Relaxed structures from a DFT study of an adlayer of SiF on Si-terminated HfSi(210) (axes b < c < a)

They can include metastable forms and reference structures, such as a clean host or a free molecule. Learned potentials proposed many of the starting structures, and made any amorphous part.

A slab (F14Hf24Si38), relaxed in rev-vdW-DF2 with the first 20 atoms held:
76
Lattice="11.48 0 0 -4.7718 9.3161 0 0 0 22.5" pbc="T T F"
Si 0.788 1.233 6
Si 4.815 4.577 6
Si -1.598 5.891 6
Si 2.429 9.235 6
Hf 9.566 1.217 6.156
Hf 3.223 2.393 6.156
Hf 7.18 5.875 6.156
Hf 0.837 7.051 6.156
Hf 6.514 2.595 6.669
Hf 0.172 3.771 6.669
Hf 4.129 7.253 6.669
Hf -2.214 8.428 6.669
Si 4.923 0.411 6.825
Si 8.95 3.754 6.825
Si 2.537 5.069 6.825
Si 6.564 8.412 6.825
Si 2.329 3.303 8.543
Si 7.395 4.618 8.543
Si -0.057 7.961 8.543
Si 5.009 9.276 8.543
Hf 0.758 1.092 8.722
Hf 4.676 4.604 8.726
Hf 2.3 9.286 8.713
Hf -1.65 5.766 8.767
Hf 9.167 2.473 9.192
Hf 1.633 5.995 9.229
Hf 4.03 1.324 9.285
Si 6.455 2.516 9.337
Si 0.06 3.797 9.342
Hf 6.799 7.14 9.321
Si 4.088 7.155 9.309
Si -2.303 8.415 9.364
Si -0.198 2.071 11.021
Si 2.576 7.967 11.01
Si 4.941 3.299 11.134
Hf 2.177 3.353 11.222
Si -2.503 6.708 11.247
Hf 7.361 4.482 11.297
Hf 4.993 9.103 11.299
Hf -0.127 8.084 11.352
Hf 1.569 0.165 11.631
Hf 6.84 1.218 11.654
Hf 4.295 5.895 11.654
Hf -0.742 4.688 11.835
Si 9.132 2.592 11.877
Si 1.603 5.931 11.944
Si 3.979 1.296 12.187
Si 6.709 7.101 12.262
Si 1.06 2.42 13.443
Si 11.184 0.381 13.532
Si 3.193 4.207 13.566
Si 5.633 4.895 13.6
Si -0.199 6.606 13.614
Si 1.667 8.687 13.564
Si 8.802 0.945 13.674
Si 6.857 2.929 13.673
Si 3.544 7.293 13.722
Si -1.898 8.439 13.684
Si 4.574 2.443 14.248
Si -1.2 2.719 14.366
Si 7.998 6.757 14.38
Si -1.951 4.979 14.462
F 1.753 2.233 14.921
F 2.531 4.94 14.862
F 6.541 9.076 15.014
F 1.084 9.255 14.957
F 5.83 5.344 15.145
F 0.535 6.663 15.059
F -1.519 9.208 15.057
F 8.451 0.494 15.202
F 7.54 3.085 15.164
F 4.101 7.239 15.222
F 4.562 2.143 15.814
F -0.843 2.495 15.926
F 7.662 7.046 15.918
F -1.461 5.223 15.99

A slab (F14Hf24Si38), relaxed in rev-vdW-DF2 with the first 20 atoms held:
76
Lattice="11.48 0 0 -4.7718 9.3161 0 0 0 22.5" pbc="T T F"
Si 0.788 1.233 6
Si 4.815 4.577 6
Si -1.598 5.891 6
Si 2.429 9.235 6
Hf 9.566 1.217 6.156
Hf 3.223 2.393 6.156
Hf 7.18 5.875 6.156
Hf 0.837 7.051 6.156
Hf 6.514 2.595 6.669
Hf 0.172 3.771 6.669
Hf 4.129 7.253 6.669
Hf -2.214 8.428 6.669
Si 4.923 0.411 6.825
Si 8.95 3.754 6.825
Si 2.537 5.069 6.825
Si 6.564 8.412 6.825
Si 2.329 3.303 8.543
Si 7.395 4.618 8.543
Si -0.057 7.961 8.543
Si 5.009 9.276 8.543
Hf 4.69 4.621 8.691
Hf 2.304 9.278 8.691
Hf 0.728 1.116 8.763
Hf -1.658 5.774 8.763
Hf 4.019 1.325 9.301
Si 6.48 2.5 9.306
Hf 9.196 2.483 9.277
Hf 1.633 5.983 9.301
Hf 6.81 7.141 9.276
Si 4.094 7.158 9.306
Si 0.062 3.809 9.413
Si -2.324 8.467 9.413
Si 4.988 3.307 10.994
Si 2.602 7.965 10.993
Si -0.137 2.056 11.191
Hf 7.359 4.493 11.21
Si -2.523 6.714 11.191
Hf 4.973 9.151 11.209
Hf 2.24 3.41 11.257
Hf -0.146 8.068 11.256
Hf 6.705 1.155 11.64
Hf 4.318 5.813 11.641
Hf 1.591 0.02 11.939
Hf -0.796 4.678 11.94
Si 3.978 1.429 12.138
Si 9.004 2.485 12.07
Si 1.59 6.09 12.139
Si 6.618 7.144 12.07
Si 3.746 3.631 13.427
Si 1.36 8.295 13.425
Si 8.251 0.069 13.507
Si 5.862 4.729 13.509
Si 10.834 0.337 13.554
Si 8.447 4.992 13.556
Si 1.056 3.825 13.698
Si -1.333 8.479 13.697
Si 5.978 2.345 13.806
Si 3.587 7.001 13.807
Si -1.006 2.635 14.08
Si -3.395 7.288 14.085
Si 1.391 1.524 14.17
Si -0.996 6.178 14.172
F 8.285 4.078 14.91
F 5.905 8.741 14.91
F 3.755 0.098 14.988
F 8.333 0.754 14.982
F 3.5 3.393 15.026
F 1.374 4.759 14.989
F 5.944 5.417 14.982
F 1.115 8.064 15.025
F 5.894 1.929 15.347
F 3.496 6.584 15.348
F 1.452 1.203 15.74
F -1.195 2.832 15.66
F -0.934 5.855 15.741
F -3.582 7.485 15.665

A slab (F14Hf24Si38), relaxed in rev-vdW-DF2 with the first 20 atoms held:
76
Lattice="11.48 0 0 -4.7718 9.3161 0 0 0 22.5" pbc="T T F"
Si 0.788 1.233 6
Si 4.815 4.577 6
Si -1.598 5.891 6
Si 2.429 9.235 6
Hf 9.566 1.217 6.156
Hf 3.223 2.393 6.156
Hf 7.18 5.875 6.156
Hf 0.837 7.051 6.156
Hf 6.514 2.595 6.669
Hf 0.172 3.771 6.669
Hf 4.129 7.253 6.669
Hf -2.214 8.428 6.669
Si 4.923 0.411 6.825
Si 8.95 3.754 6.825
Si 2.537 5.069 6.825
Si 6.564 8.412 6.825
Si 2.329 3.303 8.543
Si 7.395 4.618 8.543
Si -0.057 7.961 8.543
Si 5.009 9.276 8.543
Hf 0.732 1.114 8.732
Hf 4.684 4.605 8.701
Hf -1.653 5.772 8.732
Hf 2.298 9.263 8.701
Hf 4.028 1.32 9.294
Si 6.487 2.482 9.316
Hf 9.19 2.492 9.254
Si 0.067 3.798 9.342
Hf 1.642 5.979 9.294
Si 4.101 7.14 9.316
Hf 6.804 7.15 9.254
Si -2.319 8.457 9.342
Si 4.992 3.293 11.013
Si 2.606 7.951 11.013
Si -0.245 2.107 11.127
Si -2.631 6.765 11.127
Hf 7.376 4.477 11.204
Hf 4.99 9.135 11.204
Hf 2.159 3.328 11.478
Hf -0.227 7.986 11.478
Hf 1.58 0.168 11.638
Hf -0.806 4.826 11.638
Hf 6.755 1.153 11.665
Hf 4.369 5.811 11.664
Si 4.055 1.37 12.101
Si 9.058 2.535 12.149
Si 1.669 6.028 12.101
Si 6.672 7.194 12.149
Si 8.344 0.044 13.518
Si 10.951 0.362 13.485
Si 3.785 3.736 13.516
Si 5.958 4.702 13.518
Si 8.566 5.02 13.485
Si 1.399 8.394 13.516
Si 1.38 1.794 13.691
Si 0.577 4.024 13.711
Si -1.006 6.452 13.691
Si -1.809 8.683 13.711
Si 5.941 2.327 13.816
Si 3.555 6.985 13.816
Si -1.139 2.507 14.359
Si -3.525 7.165 14.359
F 8.775 4.039 14.844
F 6.389 8.697 14.844
F 3.644 0.108 14.97
F 8.406 0.681 15.021
F 1.259 4.766 14.97
F 6.02 5.339 15.021
F 3.542 3.72 15.11
F 1.156 8.378 15.11
F 1.744 1.692 15.26
F -0.642 6.35 15.26
F 5.876 1.936 15.368
F 3.49 6.594 15.368
F -1.181 2.363 15.953
F -3.567 7.021 15.953

A slab (F14Hf24Si38), relaxed in rev-vdW-DF2 with the first 20 atoms held:
76
Lattice="11.48 0 0 -4.7718 9.3161 0 0 0 22.5" pbc="T T F"
Si 0.788 1.233 6
Si 4.815 4.577 6
Si -1.598 5.891 6
Si 2.429 9.235 6
Hf 9.566 1.217 6.156
Hf 3.223 2.393 6.156
Hf 7.18 5.875 6.156
Hf 0.837 7.051 6.156
Hf 6.514 2.595 6.669
Hf 0.172 3.771 6.669
Hf 4.129 7.253 6.669
Hf -2.214 8.428 6.669
Si 4.923 0.411 6.825
Si 8.95 3.754 6.825
Si 2.537 5.069 6.825
Si 6.564 8.412 6.825
Si 2.329 3.303 8.543
Si 7.395 4.618 8.543
Si -0.057 7.961 8.543
Si 5.009 9.276 8.543
Hf 0.735 1.118 8.717
Hf 4.69 4.607 8.712
Hf -1.637 5.758 8.683
Hf 2.297 9.271 8.729
Hf 4.018 1.33 9.296
Hf 9.144 2.485 9.304
Si 0.06 3.794 9.346
Hf 1.639 5.988 9.281
Hf 6.778 7.149 9.306
Si -2.318 8.445 9.31
Si 6.446 2.487 9.388
Si 4.087 7.158 9.358
Si -2.505 6.743 11.003
Si -0.144 2.121 11.085
Si 2.603 8.005 11.121
Hf 2.237 3.326 11.164
Si 4.925 3.342 11.151
Hf 7.323 4.54 11.254
Hf -0.157 7.943 11.263
Hf 5.048 9.207 11.35
Hf 1.503 0.068 11.657
Hf 6.701 1.22 11.837
Hf -0.878 4.733 11.759
Hf 4.295 5.906 11.755
Si 1.611 5.844 11.983
Si 3.912 1.156 12.076
Si 9.057 2.511 12.065
Si 6.791 7.077 12.058
Si 8.377 5.61 13.431
Si 1.912 1.833 13.502
Si 1.066 4.036 13.513
Si 1.083 8.497 13.543
Si -0.344 0.839 13.612
Si 6.996 3.242 13.579
Si -0.896 6.598 13.611
Si 4.905 7.631 13.642
Si 8.124 0.092 13.77
Si -2.591 8.145 13.821
Si 4.88 4.491 13.882
Si 4.945 2.137 13.981
Si -1.003 3.051 13.987
Si 2.713 6.862 14.014
F 1.692 4.521 14.926
F 2.395 1.75 15.043
F 7.661 3.068 15.037
F 7.966 5.571 15.001
F 5.721 7.333 14.992
F 0.425 8.816 14.998
F -0.333 6.254 15.09
F 11.216 0.365 15.164
F 8.329 0.614 15.277
F -2.756 8.391 15.393
F -1.318 3.447 15.503
F 4.853 4.832 15.458
F 5.032 1.852 15.553
F 2.777 6.646 15.602

A slab (F16Hf24Si40), relaxed in rev-vdW-DF2 with the first 20 atoms held:
80
Lattice="11.48 0 0 -4.7718 9.3161 0 0 0 22.5" pbc="T T F"
Si 0.788 1.233 6
Si 4.815 4.577 6
Si -1.598 5.891 6
Si 2.429 9.235 6
Hf 9.566 1.217 6.156
Hf 3.223 2.393 6.156
Hf 7.18 5.875 6.156
Hf 0.837 7.051 6.156
Hf 6.514 2.595 6.669
Hf 0.172 3.771 6.669
Hf 4.129 7.253 6.669
Hf -2.214 8.428 6.669
Si 4.923 0.411 6.825
Si 8.95 3.754 6.825
Si 2.537 5.069 6.825
Si 6.564 8.412 6.825
Si 2.329 3.303 8.543
Si 7.395 4.618 8.543
Si -0.057 7.961 8.543
Si 5.009 9.276 8.543
Hf 4.697 4.612 8.718
Hf 2.311 9.271 8.717
Hf 0.72 1.149 8.752
Hf -1.666 5.807 8.752
Hf 4.023 1.352 9.152
Hf 9.166 2.477 9.248
Hf 1.637 6.01 9.153
Hf 6.78 7.135 9.248
Si 6.475 2.504 9.37
Si 0.052 3.816 9.441
Si 4.089 7.162 9.369
Si -2.334 8.474 9.441
Si 4.949 3.335 11.09
Si 2.563 7.993 11.089
Si -0.144 2.102 11.221
Hf 7.346 4.554 11.244
Si -2.531 6.76 11.221
Hf 4.96 9.212 11.244
Hf 2.218 3.323 11.267
Hf -0.169 7.98 11.265
Si 3.973 1.23 11.751
Si 1.587 5.889 11.751
Hf 6.657 1.191 11.858
Si 9.025 2.555 11.949
Hf 4.271 5.849 11.857
Si 6.639 7.213 11.95
Hf 1.509 0.093 12.1
Hf -0.877 4.752 12.1
Si 6.555 3.218 13.543
Si 4.167 7.877 13.542
Si 8.701 0.954 13.689
Si 6.314 5.61 13.689
Si 2.533 1.947 13.803
Si 0.147 6.605 13.803
Si 4.142 3.869 13.867
Si 1.751 8.53 13.868
Si -0.171 0.915 13.977
Si 1.087 4.265 13.954
Si -2.555 5.573 13.977
Si -1.3 8.922 13.954
Si 5.004 1.405 14.137
Si -1.183 3.002 14.095
Si 2.616 6.063 14.138
Si -3.57 7.66 14.095
F 7.352 3.198 14.953
F 4.966 7.856 14.952
F 8.437 0.911 15.281
F 6.051 5.568 15.281
F 2.208 1.879 15.396
F -0.178 6.536 15.396
F 0.825 3.967 15.532
F 3.945 4.031 15.468
F -1.561 8.626 15.532
F 1.561 8.688 15.471
F -0.232 0.648 15.559
F 9.881 3.098 15.629
F -2.617 5.306 15.559
F 7.495 7.756 15.63
F 5.265 1.688 15.697
F 2.879 6.347 15.698

A slab (F16Hf24Si40), relaxed in rev-vdW-DF2 with the first 20 atoms held:
80
Lattice="11.48 0 0 -4.7718 9.3161 0 0 0 22.5" pbc="T T F"
Si 0.788 1.233 6
Si 4.815 4.577 6
Si -1.598 5.891 6
Si 2.429 9.235 6
Hf 9.566 1.217 6.156
Hf 3.223 2.393 6.156
Hf 7.18 5.875 6.156
Hf 0.837 7.051 6.156
Hf 6.514 2.595 6.669
Hf 0.172 3.771 6.669
Hf 4.129 7.253 6.669
Hf -2.214 8.428 6.669
Si 4.923 0.411 6.825
Si 8.95 3.754 6.825
Si 2.537 5.069 6.825
Si 6.564 8.412 6.825
Si 2.329 3.303 8.543
Si 7.395 4.618 8.543
Si -0.057 7.961 8.543
Si 5.009 9.276 8.543
Hf 0.723 1.11 8.75
Hf 4.699 4.627 8.694
Hf -1.651 5.774 8.727
Hf 2.297 9.273 8.732
Hf 4.022 1.324 9.252
Si 6.491 2.492 9.337
Hf 9.191 2.485 9.295
Si 0.076 3.785 9.345
Hf 1.635 5.984 9.319
Hf 6.781 7.147 9.254
Si 4.059 7.186 9.327
Si -2.332 8.476 9.376
Si 5.001 3.286 11.013
Hf 7.413 4.531 11.131
Si -2.539 6.782 11.087
Si -0.172 2.098 11.162
Si 2.538 7.987 11.157
Hf -0.172 8.035 11.264
Hf 4.954 9.142 11.279
Hf 2.239 3.396 11.367
Hf 4.382 5.812 11.565
Hf -0.77 4.795 11.652
Hf 6.686 1.236 11.799
Hf 1.578 0.092 11.902
Si 4.001 1.32 12.017
Si 6.66 7.155 12.047
Si 9.007 2.567 12.166
Si 1.631 6.004 12.2
Si 6.038 4.678 13.357
Si 8.621 5.158 13.358
Si 8.225 0.128 13.584
Si 11.028 0.557 13.551
Si 3.793 3.877 13.567
Si -0.955 6.6 13.588
Si 0.721 3.898 13.686
Si 4.306 7.259 13.66
Si -1.454 8.942 13.946
Si -3.414 7.382 14.002
Si 1.793 1.788 14.106
Si 6.05 2.436 14.181
Si -1.18 2.644 14.242
Si 0.882 9.246 14.292
Si 1.955 7.173 14.375
F 8.83 4.423 14.809
F 6.289 5.213 14.87
F 3.563 4.587 15.024
F 6.315 9.059 14.959
F 8.529 0.636 15.092
Si 3.99 1.819 15.107
F 1.104 4.606 15.09
F -0.587 6.372 15.159
F 4.861 7.155 15.158
F 6.963 2.712 15.481
F 1.228 1.643 15.642
F 7.763 7.181 15.554
F -1.746 8.785 15.591
F 10.101 2.633 15.823
F 5.97 0.14 15.903
F 2.225 6.766 15.893
F 3.908 2.018 16.679

A slab (F16Hf24Si40), relaxed in rev-vdW-DF2 with the first 20 atoms held:
80
Lattice="11.48 0 0 -4.7718 9.3161 0 0 0 22.5" pbc="T T F"
Si 0.788 1.233 6
Si 4.815 4.577 6
Si -1.598 5.891 6
Si 2.429 9.235 6
Hf 9.566 1.217 6.156
Hf 3.223 2.393 6.156
Hf 7.18 5.875 6.156
Hf 0.837 7.051 6.156
Hf 6.514 2.595 6.669
Hf 0.172 3.771 6.669
Hf 4.129 7.253 6.669
Hf -2.214 8.428 6.669
Si 4.923 0.411 6.825
Si 8.95 3.754 6.825
Si 2.537 5.069 6.825
Si 6.564 8.412 6.825
Si 2.329 3.303 8.543
Si 7.395 4.618 8.543
Si -0.057 7.961 8.543
Si 5.009 9.276 8.543
Hf 4.698 4.625 8.695
Hf -1.652 5.775 8.725
Hf 2.298 9.271 8.733
Hf 0.723 1.11 8.75
Hf 4.024 1.325 9.25
Si 6.494 2.491 9.338
Hf 9.192 2.485 9.289
Si 0.077 3.783 9.341
Hf 1.636 5.983 9.318
Hf 6.78 7.147 9.252
Si 4.061 7.183 9.328
Si -2.331 8.477 9.372
Si 5 3.282 11.015
Hf 7.413 4.532 11.133
Si -2.546 6.789 11.082
Si -0.184 2.103 11.159
Si 2.545 7.984 11.157
Hf -0.169 8.033 11.259
Hf 4.96 9.139 11.284
Hf 2.226 3.384 11.406
Hf -0.776 4.819 11.625
Hf 4.387 5.809 11.568
Hf 6.697 1.233 11.797
Hf 1.583 0.1 11.887
Si 4.014 1.311 12.008
Si 6.668 7.157 12.053
Si 9.018 2.574 12.175
Si 1.634 5.999 12.197
Si 6.045 4.677 13.364
Si 8.628 5.158 13.356
Si 8.237 0.131 13.585
Si 11.053 0.569 13.555
Si 3.805 3.877 13.574
Si -0.957 6.612 13.578
Si 0.651 3.933 13.683
Si 4.323 7.266 13.654
Si 1.856 1.835 14.025
Si -3.418 7.377 14.023
Si -1.47 8.95 13.952
Si 6.059 2.428 14.174
Si -1.196 2.633 14.28
Si 0.881 9.228 14.28
Si 1.973 7.167 14.364
F 8.86 4.413 14.805
F 6.293 5.204 14.881
F 3.566 4.574 15.034
F 6.395 9.059 14.958
F 8.538 0.614 15.102
Si 4.011 1.8 15.111
F 1.1 4.614 15.079
F 4.895 7.178 15.148
F -0.583 6.391 15.15
F 6.98 2.701 15.47
F 1.26 1.758 15.564
F 7.789 7.147 15.578
F -1.77 8.813 15.599
F 5.968 0.126 15.893
F 10.079 2.593 15.859
F 2.245 6.762 15.883
F 3.91 2.004 16.681

A slab (F16Hf24Si40), relaxed in rev-vdW-DF2 with the first 20 atoms held:
80
Lattice="11.48 0 0 -4.7718 9.3161 0 0 0 22.5" pbc="T T F"
Si 0.788 1.233 6
Si 4.815 4.577 6
Si -1.598 5.891 6
Si 2.429 9.235 6
Hf 9.566 1.217 6.156
Hf 3.223 2.393 6.156
Hf 7.18 5.875 6.156
Hf 0.837 7.051 6.156
Hf 6.514 2.595 6.669
Hf 0.172 3.771 6.669
Hf 4.129 7.253 6.669
Hf -2.214 8.428 6.669
Si 4.923 0.411 6.825
Si 8.95 3.754 6.825
Si 2.537 5.069 6.825
Si 6.564 8.412 6.825
Si 2.329 3.303 8.543
Si 7.395 4.618 8.543
Si -0.057 7.961 8.543
Si 5.009 9.276 8.543
Hf 0.727 1.122 8.73
Hf 4.689 4.615 8.695
Hf -1.652 5.774 8.719
Hf 2.309 9.278 8.728
Hf 4.017 1.331 9.237
Hf 1.631 5.994 9.2
Si 6.461 2.505 9.341
Hf 9.165 2.483 9.293
Hf 6.776 7.152 9.324
Si 0.055 3.8 9.365
Si 4.089 7.153 9.371
Si -2.329 8.471 9.393
Si -0.183 2.099 11.102
Si 4.955 3.294 11.055
Si -2.518 6.752 11.1
Si 2.569 7.954 11.073
Hf 2.195 3.304 11.21
Hf 7.315 4.553 11.186
Hf 4.957 9.179 11.341
Hf -0.164 8.038 11.41
Hf 6.678 1.196 11.742
Hf 4.227 5.756 11.808
Si 1.586 5.881 11.846
Hf 1.585 0.133 11.882
Si 4.019 1.31 11.941
Hf -0.791 4.72 11.857
Si 8.967 2.562 12.06
Si 6.632 7.138 12.081
Si 8.539 5.184 13.446
Si 5.969 4.533 13.521
Si 8.263 0.314 13.578
Si -0.245 0.78 13.622
Si 4.661 7.523 13.629
Si -1.045 6.647 13.659
Si 1.385 8.413 13.687
Si 2.138 1.987 13.798
Si -0.989 2.906 13.95
Si -3.399 7.523 13.932
Si 3.591 3.91 13.976
Si 1.011 4.492 14.042
Si -1.458 9.096 13.963
Si 2.495 6.376 14.195
Si 6.307 2.359 14.258
F 6.088 5.331 14.931
F 8.541 4.749 14.999
F 11.19 0.217 15.129
F 8.572 0.644 15.117
Si 4.316 1.604 15.059
F -0.531 6.461 15.184
F 5.029 7.551 15.177
F 1.084 8.84 15.263
F 1.609 1.93 15.357
F 7.591 7.351 15.434
F 9.982 2.896 15.46
F -1.785 8.686 15.549
F 7.163 2.618 15.598
F 3.736 4.225 15.582
F 0.726 4.296 15.625
F 2.691 6.586 15.78
F 4.093 1.651 16.63
